Relaxed point defects in LiLaW2O8 (P-1)

Each is one defect in a periodic cell, named by the atoms that it adds and removes. Nearby atoms may have rearranged, and its site needn't be the most stable one. Unless it was free, the lattice is the bulk crystal's, which may come from another functional.

One interstitial W atom (La8Li8O64W17, charge +6), loosely relaxed in r2SCAN:
97
Lattice="7.2857 -7.3819 0.0282 -0.4685 -1.1221 -12.1465 10.3914 3.1647 -6.1139" pbc="T T T"
O 15.189 -4.875 -16.948
O 11.945 -0.911 -16.619
W 13.71 -1.608 -16.403
O 7.316 -0.317 -15.668
La 9.786 -1.043 -15.355
O 13.423 -2.916 -15.29
O 10.487 -3.415 -14.998
La 14.007 -5.448 -14.83
O 9.37 1.298 -14.775
W 10.149 -4.724 -13.899
O 4.346 -0.725 -13.653
O 11.54 -0.634 -13.636
O 11.869 -5.375 -13.53
O 15.587 -4.143 -13.508
O 8.379 -4.245 -13.356
O 8.657 -1.491 -13.144
O 6.596 0.539 -12.638
Li 12.062 -2.296 -12.375
Li 4.895 -2.394 -12.27
W 4.852 0.363 -12.343
W 12.077 0.498 -12.341
O 3.304 -3.48 -12.165
Li 8.431 0.226 -12.182
O 10.049 1.335 -12.217
O 9.924 -6.33 -12.053
O 10.429 -3.655 -12.064
W 1.281 -2.843 -12.136
O 7.02 -6.733 -11.999
W 8.367 -2.79 -11.963
O 13.828 -2.857 -11.711
O 6.636 -2.847 -11.624
O 4.634 -0.755 -10.979
O 11.856 -0.667 -11
W 8.475 -6.798 -10.894
O 12.144 -5.423 -10.883
O 5.15 -5.248 -10.814
O 1.625 -1.167 -10.806
O 8.52 -4.671 -10.691
O 15.786 -4.327 -10.743
W 10.278 2.498 -10.563
O 8.976 -2.021 -10.459
W 10.522 -4.739 -10.43
O 9.96 -6.282 -9.507
O 4.017 -3.435 -9.352
La 13.808 -4.064 -9.334
O 11.15 -3.57 -9.286
O 10.08 1.302 -9.273
O 7.388 -6.726 -9.246
La 6.585 -3.921 -9.214
O 7.129 0.994 -8.986
La 10.69 -1.166 -8.884
O 13.358 -1.774 -8.655
O 6.157 -1.654 -8.696
La 3.697 -1.106 -8.699
W 7.004 -7.868 -7.765
W 6.924 -0.266 -7.779
Li 10.296 2.834 -7.825
O 1.483 -1.056 -7.659
O 8.298 -3.647 -7.563
O 8.656 -0.912 -7.608
O 15.879 -3.553 -7.485
O 12.132 -0.011 -7.261
O 5.049 0.141 -7.29
O 5.363 -4.597 -7.223
O 12.68 -4.517 -7.184
O 10.583 -2.414 -6.588
O 3.435 -2.512 -6.526
O 7.213 -6.61 -6.216
Li 8.817 -5.395 -6.211
W 8.84 -2.55 -6.219
O 7.079 0.837 -6.138
W 5.183 -5.831 -5.953
Li 12.323 -2.928 -5.99
W 15.799 -2.504 -6.028
O 14.004 -1.852 -5.958
O 6.842 -1.782 -6.01
W 12.393 -5.737 -5.895
Li 5.247 -2.96 -5.92
O 10.418 1.499 -5.725
O 10.631 -5.872 -5.61
Li 8.538 1.827 -5.582
O 8.66 -3.781 -4.929
O 1.704 -1.072 -4.935
O 8.896 -1.037 -4.875
O 5.713 -4.777 -4.583
O 5.274 -0.009 -4.563
O 12.907 -4.69 -4.51
W 7.026 -0.634 -4.383
O 7.796 -6.668 -3.409
La 3.17 0.129 -3.418
O 6.832 -1.883 -3.163
La 7.413 -4.266 -2.949
O 3.804 -2.281 -2.883
O 9.96 -4.937 -2.724
W 3.705 -3.533 -1.685
O 5.449 -4.072 -1.414
O 1.875 -0.504 -1.278

One interstitial W atom (La8Li8O64W17, charge +5, atomic moments summing to 1 μB), loosely relaxed in r2SCAN:
97
Lattice="7.2857 -7.3819 0.0282 -0.4685 -1.1221 -12.1465 10.3914 3.1647 -6.1139" pbc="T T T"
W 15.437 -3.633 -18.191
O 15.151 -4.882 -16.979
O 11.933 -0.91 -16.623
W 13.692 -1.636 -16.418
O 7.314 -0.324 -15.679
La 9.789 -1.043 -15.356
O 13.408 -2.922 -15.276
O 10.457 -3.413 -14.968
La 14.02 -5.436 -14.84
O 9.357 1.298 -14.77
W 10.153 -4.751 -13.882
O 4.339 -0.732 -13.658
O 11.904 -5.346 -13.571
O 11.539 -0.64 -13.635
O 15.564 -4.149 -13.475
O 8.381 -4.259 -13.336
O 8.649 -1.499 -13.148
O 6.58 0.556 -12.666
Li 12.06 -2.293 -12.373
W 4.829 0.38 -12.36
W 12.072 0.502 -12.346
O 3.286 -3.433 -12.171
Li 4.894 -2.379 -12.248
Li 8.411 0.236 -12.217
O 10.046 1.323 -12.203
O 10.044 -6.239 -12.091
O 10.447 -3.617 -12.072
W 1.268 -2.831 -12.14
O 6.962 -6.724 -12.001
W 8.376 -2.794 -11.957
O 13.826 -2.83 -11.694
O 6.642 -2.853 -11.617
O 4.647 -0.73 -10.981
O 11.852 -0.66 -11
O 12.227 -5.382 -10.894
W 8.524 -6.784 -10.838
O 5.137 -5.238 -10.806
O 1.649 -1.157 -10.84
O 8.549 -4.676 -10.691
O 15.783 -4.329 -10.733
W 10.271 2.486 -10.563
W 10.58 -4.745 -10.47
O 8.977 -2.003 -10.462
O 10.024 -6.28 -9.522
O 4.015 -3.437 -9.385
La 13.83 -4.049 -9.295
O 11.171 -3.563 -9.311
O 10.075 1.295 -9.267
O 7.334 -6.71 -9.209
La 6.571 -3.953 -9.231
O 7.127 0.981 -8.98
La 10.7 -1.178 -8.885
O 6.159 -1.672 -8.696
La 3.688 -1.129 -8.718
O 13.345 -1.769 -8.63
W 6.994 -7.851 -7.772
W 6.92 -0.281 -7.778
Li 10.258 2.855 -7.82
O 1.475 -1.07 -7.666
O 8.295 -3.653 -7.565
O 8.656 -0.923 -7.604
O 15.809 -3.555 -7.526
O 5.043 0.119 -7.292
O 5.362 -4.594 -7.217
O 12.662 -4.531 -7.178
O 12.113 -0.011 -7.245
O 10.59 -2.434 -6.581
O 3.434 -2.513 -6.526
O 7.212 -6.616 -6.21
Li 8.807 -5.411 -6.198
W 8.845 -2.562 -6.222
O 7.069 0.826 -6.138
Li 12.373 -2.914 -6.006
O 6.839 -1.795 -6.009
W 5.177 -5.834 -5.949
W 12.378 -5.754 -5.893
Li 5.247 -2.969 -5.93
O 14.019 -1.783 -5.948
O 10.406 1.51 -5.705
O 10.616 -5.899 -5.613
Li 8.523 1.819 -5.558
O 8.656 -3.789 -4.929
O 1.704 -1.074 -4.932
O 8.894 -1.046 -4.879
O 5.73 -4.785 -4.579
O 5.267 -0.031 -4.563
O 12.881 -4.716 -4.505
W 7.024 -0.645 -4.384
O 7.792 -6.673 -3.413
La 3.16 0.114 -3.405
O 6.839 -1.891 -3.161
La 7.426 -4.277 -2.933
O 3.792 -2.285 -2.849
O 9.957 -4.946 -2.731
W 3.707 -3.54 -1.646
O 5.459 -4.064 -1.416
O 1.843 -0.506 -1.299

O in place of one Li atom (La8Li7O65W16, charge +1), loosely relaxed in r2SCAN:
96
Lattice="7.2857 -7.3819 0.0282 -0.4685 -1.1221 -12.1465 10.3914 3.1647 -6.1139" pbc="T T T"
O 15.199 -4.952 -17.114
O 11.847 -1.16 -16.751
W 13.662 -1.801 -16.523
O 7.252 -0.404 -15.611
La 9.739 -0.971 -15.412
O 13.412 -3.058 -15.329
O 10.484 -3.359 -15.079
La 14.127 -5.457 -14.949
O 9.344 1.355 -14.788
W 10.243 -4.669 -13.944
O 11.976 -5.336 -13.668
O 4.493 -0.651 -13.75
O 11.452 -0.546 -13.673
O 8.418 -4.281 -13.395
O 15.504 -4.226 -13.326
O 8.644 -1.561 -13.297
O 1.85 -1.119 -12.97
O 6.736 0.581 -12.659
W 4.989 0.388 -12.381
O 8.906 -7.231 -12.296
W 12.02 0.507 -12.318
O 10.152 -6.353 -12.181
O 10.443 -3.629 -12.201
O 3.301 -3.472 -12.182
Li 4.921 -2.44 -12.179
Li 11.996 -2.371 -12.206
Li 8.521 0.095 -12.13
O 10.031 1.288 -12.099
W 8.46 -2.788 -12.003
W 1.341 -2.717 -11.793
O 6.71 -2.9 -11.648
O 13.805 -2.828 -11.634
O 4.759 -0.793 -11.061
O 12.118 -5.44 -11.03
O 11.832 -0.721 -11.026
O 5.059 -5.391 -10.933
O 8.605 -4.44 -10.65
O 9.039 -1.737 -10.657
O 15.751 -4.31 -10.594
W 10.223 2.456 -10.464
W 10.374 -4.955 -10.395
O 1.873 -1.726 -10.437
O 3.955 -3.564 -9.492
O 11.057 -3.593 -9.464
La 13.606 -4.093 -9.395
La 6.517 -4.138 -9.34
O 9.986 1.18 -9.283
O 10.178 -6.257 -9.24
O 6.957 0.896 -9.021
O 7.147 -6.504 -8.902
La 10.672 -1.149 -8.857
La 3.595 -1.229 -8.796
O 6.102 -1.795 -8.697
O 13.117 -1.698 -8.652
W 6.815 -0.37 -7.81
W 6.973 -7.795 -7.73
O 8.211 -3.661 -7.6
O 15.133 -3.684 -7.616
O 1.447 -1.006 -7.571
O 8.575 -0.949 -7.628
O 12.091 0.401 -7.398
O 4.973 0.012 -7.264
O 5.342 -4.644 -7.198
O 12.44 -4.624 -7.23
O 3.385 -2.536 -6.555
O 10.517 -2.437 -6.615
W 15.757 -2.623 -6.297
W 8.763 -2.612 -6.238
O 7.018 0.79 -6.166
O 7.166 -6.631 -6.081
Li 8.759 -5.5 -6.072
Li 12.294 -2.96 -6.102
Li 8.586 1.896 -6.081
Li 5.207 -2.993 -6.014
O 6.792 -1.846 -6.015
O 13.82 -1.773 -6.039
W 5.174 -5.856 -5.892
W 12.327 -5.825 -5.912
O 10.441 1.575 -5.56
O 10.571 -5.989 -5.538
O 8.61 -3.832 -4.946
O 1.689 -1.139 -4.855
O 8.845 -1.071 -4.902
O 5.74 -4.786 -4.553
O 12.878 -4.763 -4.568
O 5.234 -0.095 -4.558
W 6.992 -0.694 -4.367
O 7.886 -6.727 -3.385
La 3.135 0.126 -3.354
O 6.82 -1.967 -3.177
O 3.796 -2.239 -2.958
La 7.42 -4.4 -2.756
O 10.022 -4.915 -2.749
W 3.528 -3.445 -1.718
O 5.25 -4.091 -1.538
O 7.053 -5.692 -0.664

O in place of one Li atom (La8Li7O65W16, charge +3), loosely relaxed in r2SCAN:
96
Lattice="7.2857 -7.3819 0.0282 -0.4685 -1.1221 -12.1465 10.3914 3.1647 -6.1139" pbc="T T T"
W 11.693 0.226 -17.85
O 15.245 -4.953 -17.147
O 11.818 -1.298 -16.772
W 13.744 -1.849 -16.524
O 7.243 -0.392 -15.61
La 9.689 -0.973 -15.352
O 13.455 -3.078 -15.318
O 10.519 -3.353 -15.122
La 14.141 -5.458 -14.97
O 9.334 1.371 -14.806
W 10.22 -4.622 -13.975
O 4.481 -0.67 -13.724
O 11.449 -0.579 -13.658
O 11.906 -5.395 -13.636
O 8.414 -4.246 -13.431
O 15.493 -4.242 -13.317
O 8.618 -1.558 -13.281
O 1.775 -1.056 -12.925
O 6.703 -6.798 -12.799
O 6.771 0.545 -12.644
W 5.031 0.401 -12.398
W 12.016 0.502 -12.321
O 9.898 -6.499 -12.18
O 10.426 -3.672 -12.186
O 3.301 -3.492 -12.185
Li 4.898 -2.413 -12.181
Li 11.989 -2.348 -12.232
O 10.033 1.293 -12.102
O 8.953 -7.41 -12.041
W 8.422 -2.78 -11.986
Li 8.554 0.068 -12.034
O 6.679 -2.88 -11.636
O 13.781 -2.852 -11.631
O 11.996 -5.469 -11.063
O 4.703 -0.745 -11.06
O 11.835 -0.714 -11.019
O 5.121 -5.414 -10.904
O 8.578 -4.422 -10.652
O 9.02 -1.718 -10.661
O 15.746 -4.301 -10.596
O 1.86 -1.836 -10.457
W 10.221 2.472 -10.469
W 10.355 -4.861 -10.336
O 3.928 -3.578 -9.502
La 13.643 -4.08 -9.383
O 11.054 -3.542 -9.394
La 6.537 -4.112 -9.277
O 9.96 1.206 -9.285
O 10.138 -6.215 -9.241
O 6.945 0.906 -9.041
O 7.147 -6.493 -8.881
La 10.672 -1.089 -8.856
La 3.58 -1.207 -8.796
O 6.081 -1.777 -8.704
O 13.153 -1.683 -8.66
W 6.803 -0.356 -7.825
W 6.968 -7.792 -7.721
O 8.238 -3.651 -7.587
O 15.259 -3.676 -7.646
O 1.439 -1.016 -7.58
O 8.566 -0.93 -7.636
O 12.127 0.454 -7.466
O 4.963 0.042 -7.276
O 5.309 -4.654 -7.209
O 12.475 -4.6 -7.244
O 3.377 -2.529 -6.562
O 10.535 -2.39 -6.618
W 15.846 -2.617 -6.315
W 8.786 -2.576 -6.239
O 7.011 0.8 -6.178
Li 8.582 1.885 -6.152
O 7.155 -6.624 -6.076
Li 8.758 -5.465 -6.131
Li 12.31 -2.943 -6.074
O 13.894 -1.796 -6.055
Li 5.196 -2.997 -5.988
O 6.798 -1.836 -6.021
W 5.146 -5.862 -5.901
W 12.337 -5.801 -5.93
O 10.579 -5.952 -5.551
O 10.409 1.487 -5.594
O 8.646 -3.803 -4.943
O 1.689 -1.139 -4.855
O 8.847 -1.046 -4.901
O 5.712 -4.774 -4.569
O 12.899 -4.72 -4.592
O 5.236 -0.062 -4.572
W 6.99 -0.68 -4.384
O 7.9 -6.725 -3.378
La 3.148 0.115 -3.423
O 6.815 -1.951 -3.194
O 3.87 -2.245 -2.978
La 7.414 -4.374 -2.843
O 10.012 -4.924 -2.711
W 3.584 -3.446 -1.745
O 5.306 -4.094 -1.532

O in place of one Li atom (La8Li7O65W16, charge -1), loosely relaxed in r2SCAN:
96
Lattice="7.2857 -7.3819 0.0282 -0.4685 -1.1221 -12.1465 10.3914 3.1647 -6.1139" pbc="T T T"
O 15.284 -4.96 -17.09
O 11.886 -1.3 -16.731
W 13.665 -1.832 -16.528
O 7.269 -0.393 -15.635
La 9.812 -0.953 -15.443
O 13.491 -3.083 -15.313
O 10.439 -3.328 -15.034
La 14.128 -5.463 -14.932
O 9.348 1.355 -14.765
W 10.249 -4.62 -13.854
O 12.025 -5.192 -13.7
O 4.339 -0.513 -13.7
O 11.448 -0.54 -13.625
O 8.396 -4.207 -13.334
O 15.515 -4.213 -13.325
O 8.596 -1.461 -13.312
O 6.701 -6.773 -12.775
O 6.642 0.643 -12.674
O 1.635 -0.954 -12.501
W 4.881 0.53 -12.324
W 12.029 0.542 -12.303
O 3.268 -3.465 -12.204
O 10.433 -3.414 -12.219
Li 8.453 0.187 -12.156
O 10.258 -6.002 -12.106
Li 4.879 -2.376 -12.14
Li 12.008 -2.317 -12.138
O 10.034 1.312 -12.089
W 8.457 -2.674 -12.003
W 1.319 -2.74 -11.867
O 6.697 -2.821 -11.638
O 13.826 -2.785 -11.641
O 5.107 -5.385 -10.962
O 4.687 -0.708 -11.041
O 11.869 -0.659 -10.986
O 12.277 -5.342 -10.941
O 9.005 -1.591 -10.666
O 8.641 -4.297 -10.596
O 15.766 -4.301 -10.605
W 10.388 -4.94 -10.459
W 10.242 2.484 -10.461
O 1.808 -1.982 -10.279
O 11.13 -3.52 -9.563
O 4.003 -3.583 -9.528
La 6.512 -4.131 -9.386
La 13.623 -4.099 -9.384
O 10.218 -6.203 -9.252
O 10.059 1.217 -9.26
O 6.99 0.864 -9.009
O 7.15 -6.506 -8.931
La 3.531 -1.24 -8.879
La 10.688 -1.213 -8.859
O 6.078 -1.807 -8.691
O 13.196 -1.777 -8.727
W 6.806 -0.394 -7.802
W 6.973 -7.777 -7.738
O 8.166 -3.69 -7.569
O 15.249 -3.715 -7.593
O 1.449 -0.978 -7.561
O 8.568 -0.991 -7.619
O 4.968 0.013 -7.263
O 5.352 -4.63 -7.207
O 12.463 -4.616 -7.217
O 12.081 -0.04 -7.23
O 3.389 -2.515 -6.572
O 10.5 -2.529 -6.608
W 15.863 -2.634 -6.282
W 8.748 -2.637 -6.226
O 7.025 0.775 -6.162
O 7.172 -6.607 -6.104
Li 5.202 -2.971 -6.076
Li 12.309 -2.931 -6.101
Li 8.613 1.881 -6.056
Li 8.754 -5.507 -6.013
O 6.773 -1.851 -6
O 13.9 -1.845 -6.031
W 5.191 -5.83 -5.888
W 12.332 -5.83 -5.914
O 10.577 -5.961 -5.533
O 10.422 1.392 -5.543
O 8.593 -3.844 -4.918
O 1.704 -1.089 -4.867
O 8.839 -1.102 -4.893
O 5.76 -4.762 -4.554
O 12.905 -4.779 -4.565
O 5.236 -0.093 -4.543
W 6.999 -0.688 -4.362
O 7.875 -6.635 -3.464
La 3.137 0.175 -3.307
O 6.809 -1.936 -3.146
O 3.717 -2.262 -2.905
O 10.004 -4.873 -2.653
La 7.443 -4.348 -2.708
W 3.508 -3.529 -1.704
O 5.27 -4.129 -1.531
O 1.701 -0.741 -1.492

O in place of one Li atom (La8Li7O65W16, charge -3), loosely relaxed in r2SCAN:
96
Lattice="7.2857 -7.3819 0.0282 -0.4685 -1.1221 -12.1465 10.3914 3.1647 -6.1139" pbc="T T T"
O 15.232 -4.913 -16.96
O 11.81 -1.218 -16.675
W 13.565 -1.793 -16.5
O 7.227 -0.39 -15.694
La 9.733 -1.054 -15.407
O 13.378 -3.071 -15.3
O 11.251 -5.912 -15.129
La 13.765 -5.517 -14.929
O 10.353 -3.415 -14.878
O 9.316 1.266 -14.796
W 10.33 -4.884 -13.856
O 11.446 -0.564 -13.645
O 4.471 -0.565 -13.478
O 15.442 -4.271 -13.338
O 8.395 -4.178 -13.33
O 8.574 -1.47 -13.307
O 12.212 -5.079 -13.158
O 6.627 -6.806 -12.669
O 6.76 0.581 -12.45
W 12.01 0.543 -12.326
O 3.24 -3.494 -12.159
O 10.414 -3.53 -12.167
Li 11.976 -2.424 -12.229
Li 4.849 -2.312 -12.083
W 5.009 0.538 -12.134
O 10.019 1.275 -12.104
O 10.274 -6.082 -11.997
W 8.462 -2.753 -12.049
W 1.244 -2.68 -11.965
Li 8.543 0.04 -11.996
O 6.695 -2.863 -11.628
O 13.804 -2.827 -11.63
O 11.877 -0.66 -11.009
O 5.022 -5.357 -10.923
O 4.738 -0.732 -10.857
O 9.053 -1.616 -10.708
O 12.253 -5.483 -10.612
O 15.758 -4.339 -10.608
O 1.846 -1.731 -10.569
O 8.591 -4.321 -10.536
W 10.265 2.468 -10.469
W 10.342 -4.966 -10.405
O 11.081 -3.506 -9.558
O 3.917 -3.563 -9.484
La 6.488 -4.178 -9.393
La 13.642 -4.079 -9.386
O 10.075 1.186 -9.275
O 10.066 -6.188 -9.161
O 7.045 -6.576 -8.959
O 7.05 0.779 -9.04
La 3.474 -1.207 -8.881
La 10.678 -1.239 -8.91
O 6.088 -1.896 -8.669
O 13.167 -1.756 -8.703
W 6.859 -7.859 -7.772
W 6.845 -0.467 -7.834
O 8.586 -1.089 -7.625
O 1.379 -1.015 -7.604
O 12.327 -4.742 -7.451
O 8.159 -3.773 -7.503
O 15.15 -3.746 -7.476
O 4.974 -0.06 -7.312
O 5.321 -4.686 -7.219
O 12.032 0.01 -7.239
O 10.513 -2.598 -6.555
O 3.373 -2.502 -6.602
Li 5.185 -3.001 -6.19
W 8.763 -2.7 -6.183
W 15.788 -2.639 -6.184
O 7.026 0.703 -6.23
O 7.128 -6.651 -6.12
W 12.307 -5.864 -6.066
Li 12.355 -3.073 -6.103
Li 8.717 -5.556 -6.016
O 6.757 -1.903 -5.991
O 13.817 -1.832 -5.984
W 5.174 -5.884 -5.889
Li 8.512 1.905 -5.903
O 10.585 -5.908 -5.554
O 10.348 1.46 -5.566
O 13.103 -4.667 -4.985
O 8.601 -3.885 -4.856
O 1.7 -1.068 -4.897
O 8.809 -1.136 -4.895
O 5.729 -4.801 -4.563
O 5.22 -0.027 -4.564
W 6.943 -0.699 -4.394
O 7.813 -6.647 -3.451
O 6.744 -1.914 -3.149
La 3.175 0.404 -3.139
O 3.687 -2.211 -2.839
La 7.387 -4.343 -2.625
O 9.528 -5.087 -2.21
W 3.479 -3.497 -1.669
O 5.216 -4.148 -1.486
O 1.92 -0.456 -1.171

O in place of one Li atom (La8Li7O65W16, charge +2, atomic moments summing to 0.9 μB), loosely relaxed in r2SCAN:
96
Lattice="7.2857 -7.3819 0.0282 -0.4685 -1.1221 -12.1465 10.3914 3.1647 -6.1139" pbc="T T T"
W 11.7 0.27 -17.845
O 15.241 -4.95 -17.144
O 11.817 -1.281 -16.768
W 13.73 -1.844 -16.529
O 7.246 -0.395 -15.623
La 9.697 -0.98 -15.363
O 13.447 -3.082 -15.324
O 10.504 -3.363 -15.121
La 14.136 -5.46 -14.974
O 9.337 1.362 -14.802
W 10.217 -4.637 -13.973
O 4.492 -0.67 -13.734
O 11.445 -0.572 -13.659
O 11.914 -5.383 -13.647
O 8.411 -4.25 -13.426
O 15.497 -4.236 -13.328
O 8.619 -1.554 -13.283
O 1.789 -1.047 -12.9
O 6.663 -6.786 -12.804
O 6.762 0.557 -12.651
W 5.021 0.395 -12.397
W 12.019 0.504 -12.321
O 9.992 -6.456 -12.163
O 10.428 -3.66 -12.196
O 3.298 -3.488 -12.171
Li 4.902 -2.419 -12.172
Li 11.987 -2.352 -12.223
Li 8.543 0.08 -12.065
O 10.032 1.292 -12.101
O 8.974 -7.365 -12.036
W 8.434 -2.781 -11.991
O 6.688 -2.892 -11.638
O 13.788 -2.845 -11.641
O 12.04 -5.455 -11.055
O 4.729 -0.758 -11.058
O 11.837 -0.714 -11.02
O 5.106 -5.41 -10.913
O 8.591 -4.426 -10.651
O 9.028 -1.724 -10.661
O 15.751 -4.302 -10.601
W 10.225 2.469 -10.471
W 10.372 -4.888 -10.354
O 1.857 -1.833 -10.423
O 3.929 -3.577 -9.5
La 13.639 -4.082 -9.387
O 11.061 -3.549 -9.42
La 6.532 -4.12 -9.299
O 9.967 1.202 -9.286
O 10.16 -6.221 -9.237
O 6.946 0.903 -9.041
O 7.148 -6.503 -8.896
La 10.677 -1.1 -8.854
La 3.585 -1.212 -8.795
O 6.085 -1.783 -8.706
O 13.146 -1.679 -8.655
W 6.804 -0.359 -7.825
W 6.968 -7.795 -7.728
O 15.218 -3.671 -7.656
O 8.231 -3.655 -7.597
O 1.44 -1.015 -7.578
O 8.566 -0.934 -7.641
O 12.115 0.45 -7.446
O 4.966 0.032 -7.277
O 5.32 -4.654 -7.213
O 12.46 -4.602 -7.24
O 3.38 -2.535 -6.564
O 10.528 -2.397 -6.622
W 15.823 -2.624 -6.327
W 8.777 -2.585 -6.244
O 7.009 0.8 -6.18
O 7.16 -6.626 -6.083
Li 8.76 -5.474 -6.114
Li 12.307 -2.944 -6.095
O 13.87 -1.785 -6.053
Li 8.579 1.88 -6.09
Li 5.203 -3.003 -6.001
O 6.793 -1.838 -6.024
W 5.154 -5.863 -5.904
W 12.332 -5.805 -5.926
O 10.412 1.491 -5.565
O 10.576 -5.966 -5.547
O 8.632 -3.807 -4.951
O 1.691 -1.138 -4.855
O 8.843 -1.053 -4.907
O 5.72 -4.774 -4.573
O 12.889 -4.74 -4.583
O 5.233 -0.075 -4.568
W 6.985 -0.688 -4.386
O 7.896 -6.722 -3.384
La 3.139 0.129 -3.402
O 6.817 -1.955 -3.191
O 3.85 -2.228 -2.961
La 7.409 -4.384 -2.819
O 10.003 -4.919 -2.728
W 3.567 -3.437 -1.731
O 5.291 -4.077 -1.534

O in place of one Li atom (La8Li7O65W16, charge -2, atomic moments summing to 0.9 μB), loosely relaxed in r2SCAN:
96
Lattice="7.2857 -7.3819 0.0282 -0.4685 -1.1221 -12.1465 10.3914 3.1647 -6.1139" pbc="T T T"
O 15.278 -4.93 -17.009
O 11.831 -1.228 -16.673
W 13.588 -1.806 -16.516
O 7.248 -0.387 -15.671
La 9.745 -1.005 -15.435
O 13.423 -3.07 -15.304
O 11.51 -5.929 -14.853
La 13.989 -5.469 -14.936
O 10.397 -3.397 -14.932
O 9.315 1.308 -14.767
W 10.291 -4.779 -13.837
O 11.432 -0.543 -13.636
O 4.33 -0.762 -13.401
O 15.462 -4.257 -13.314
O 8.399 -4.23 -13.312
O 8.573 -1.506 -13.327
O 12.204 -4.996 -13.206
O 6.655 -6.798 -12.717
O 6.656 0.551 -12.632
W 12.001 0.532 -12.298
O 3.236 -3.512 -12.18
O 10.407 -3.52 -12.192
Li 11.965 -2.381 -12.164
W 4.92 0.457 -12.188
O 10.268 -6.107 -12.073
Li 4.814 -2.339 -12.146
Li 8.474 0.085 -12.08
O 10.014 1.276 -12.087
W 1.261 -2.692 -11.963
W 8.428 -2.746 -12.037
O 6.668 -2.863 -11.647
O 13.793 -2.823 -11.619
O 11.854 -0.688 -10.998
O 5.047 -5.369 -10.944
O 4.818 -0.707 -10.833
O 12.241 -5.458 -10.741
O 9.017 -1.64 -10.701
O 8.591 -4.351 -10.581
O 15.744 -4.343 -10.596
O 1.891 -1.737 -10.584
W 10.342 -4.986 -10.431
W 10.238 2.456 -10.443
O 11.062 -3.541 -9.564
O 3.947 -3.567 -9.509
La 6.479 -4.163 -9.385
La 13.615 -4.11 -9.374
O 10.044 1.169 -9.259
O 10.102 -6.228 -9.208
O 6.994 0.801 -9.021
O 7.075 -6.546 -8.925
La 10.658 -1.251 -8.881
La 3.496 -1.244 -8.848
O 13.142 -1.792 -8.692
O 6.064 -1.879 -8.642
W 6.807 -0.443 -7.806
W 6.905 -7.825 -7.736
O 8.146 -3.712 -7.556
O 1.402 -1.006 -7.581
O 8.561 -1.041 -7.616
O 15.171 -3.743 -7.506
O 12.318 -4.727 -7.392
O 4.947 -0.043 -7.269
O 5.318 -4.677 -7.2
O 12.025 -0.001 -7.239
O 10.493 -2.576 -6.571
O 3.363 -2.516 -6.571
W 8.739 -2.674 -6.206
W 15.818 -2.636 -6.221
O 7.009 0.73 -6.198
O 7.135 -6.646 -6.089
Li 12.342 -3.052 -6.109
Li 5.181 -3.001 -6.134
W 12.303 -5.846 -6
O 6.743 -1.878 -5.977
O 13.834 -1.844 -5.994
Li 8.549 1.901 -5.977
W 5.16 -5.873 -5.872
Li 8.732 -5.564 -5.935
O 10.583 -5.906 -5.468
O 10.368 1.446 -5.536
O 13.067 -4.654 -4.899
O 8.552 -3.877 -4.902
O 1.688 -1.085 -4.863
O 8.81 -1.129 -4.888
O 5.719 -4.797 -4.544
O 5.219 -0.024 -4.516
W 6.952 -0.689 -4.372
O 7.811 -6.675 -3.412
O 6.759 -1.913 -3.132
La 3.137 0.29 -3.14
O 3.661 -2.253 -2.867
La 7.388 -4.344 -2.668
O 9.651 -4.951 -2.507
W 3.468 -3.529 -1.679
O 5.214 -4.153 -1.509
O 1.89 -0.462 -1.176

O in place of one La atom (La7Li8O65W16, charge -1), loosely relaxed in r2SCAN:
96
Lattice="7.2857 -7.3819 0.0282 -0.4685 -1.1221 -12.1465 10.3914 3.1647 -6.1139" pbc="T T T"
O 15.28 -4.892 -17.011
O 11.828 -1.234 -16.756
W 13.644 -1.771 -16.487
O 7.247 -0.472 -15.722
La 9.797 -0.97 -15.45
O 13.443 -3.059 -15.298
La 14.063 -5.467 -14.915
O 10.343 -3.369 -14.938
O 9.237 1.239 -14.717
W 10.145 -4.659 -13.764
O 4.256 -0.47 -13.758
O 11.476 -0.594 -13.68
O 11.935 -5.214 -13.58
O 15.47 -4.23 -13.378
O 8.652 -1.509 -13.351
O 8.35 -4.253 -13.182
O 6.591 0.552 -12.707
O 6.788 -6.739 -12.628
W 4.839 0.444 -12.353
W 12.067 0.51 -12.376
Li 8.464 0.187 -12.257
O 3.256 -3.481 -12.183
Li 12.055 -2.378 -12.176
O 10.404 -3.525 -12.055
O 10.077 1.214 -12.082
O 10.137 -6.092 -11.975
W 1.254 -2.748 -11.998
Li 8.542 -7.279 -11.938
W 8.425 -2.604 -11.945
O 6.707 -2.628 -11.696
O 13.825 -2.907 -11.613
Li 4.926 -2.774 -11.292
O 4.614 -0.762 -11.053
O 11.977 -0.708 -11.056
O 5.035 -5.275 -10.977
O 12.285 -5.425 -10.871
O 1.764 -1.638 -10.656
O 9.043 -1.429 -10.719
O 15.782 -4.474 -10.632
W 10.257 2.404 -10.504
W 10.544 -4.903 -10.389
O 8.692 -4.082 -10.283
O 11.281 -3.502 -9.507
O 3.774 -3.442 -9.538
La 13.776 -4.042 -9.339
O 10.133 1.193 -9.234
O 7.16 -6.759 -9.121
O 10.193 -6.087 -9.142
O 7.789 -3.823 -9.04
La 10.767 -1.162 -8.969
O 6.999 0.855 -9.03
La 3.446 -1.137 -8.897
O 5.902 -1.755 -8.689
O 13.258 -1.745 -8.699
W 6.771 -0.438 -7.869
W 6.915 -7.825 -7.809
O 8.425 -3.965 -7.79
O 8.549 -1.175 -7.795
O 1.403 -1.052 -7.629
O 15.324 -3.651 -7.498
O 12.086 0.041 -7.321
O 4.948 0.052 -7.278
O 12.502 -4.598 -7.219
O 5.282 -4.64 -7.127
Li 5.3 -2.842 -6.952
O 3.405 -2.477 -6.703
O 10.575 -2.5 -6.657
Li 8.754 -5.559 -6.307
W 8.842 -2.51 -6.292
O 7.152 -6.665 -6.18
Li 12.397 -2.931 -6.164
W 15.906 -2.54 -6.159
O 7.037 0.72 -6.2
O 6.804 -1.861 -6.126
Li 8.549 1.989 -6.121
O 13.894 -1.81 -6.039
W 5.191 -5.876 -5.911
W 12.312 -5.829 -5.943
O 10.563 -5.93 -5.575
O 10.351 1.412 -5.623
O 8.543 -3.892 -5.215
O 8.9 -1.162 -4.996
O 1.741 -1.131 -4.923
O 12.919 -4.826 -4.564
O 5.194 -0.132 -4.562
W 6.929 -0.709 -4.474
O 5.769 -5.005 -4.434
O 7.885 -6.698 -3.495
O 6.87 -2.026 -3.315
La 3.048 0.116 -3.307
O 3.751 -2.224 -2.863
La 7.403 -4.411 -2.787
O 9.916 -4.906 -2.586
W 3.587 -3.502 -1.666
O 5.342 -4.107 -1.527
O 1.901 -0.396 -1.146
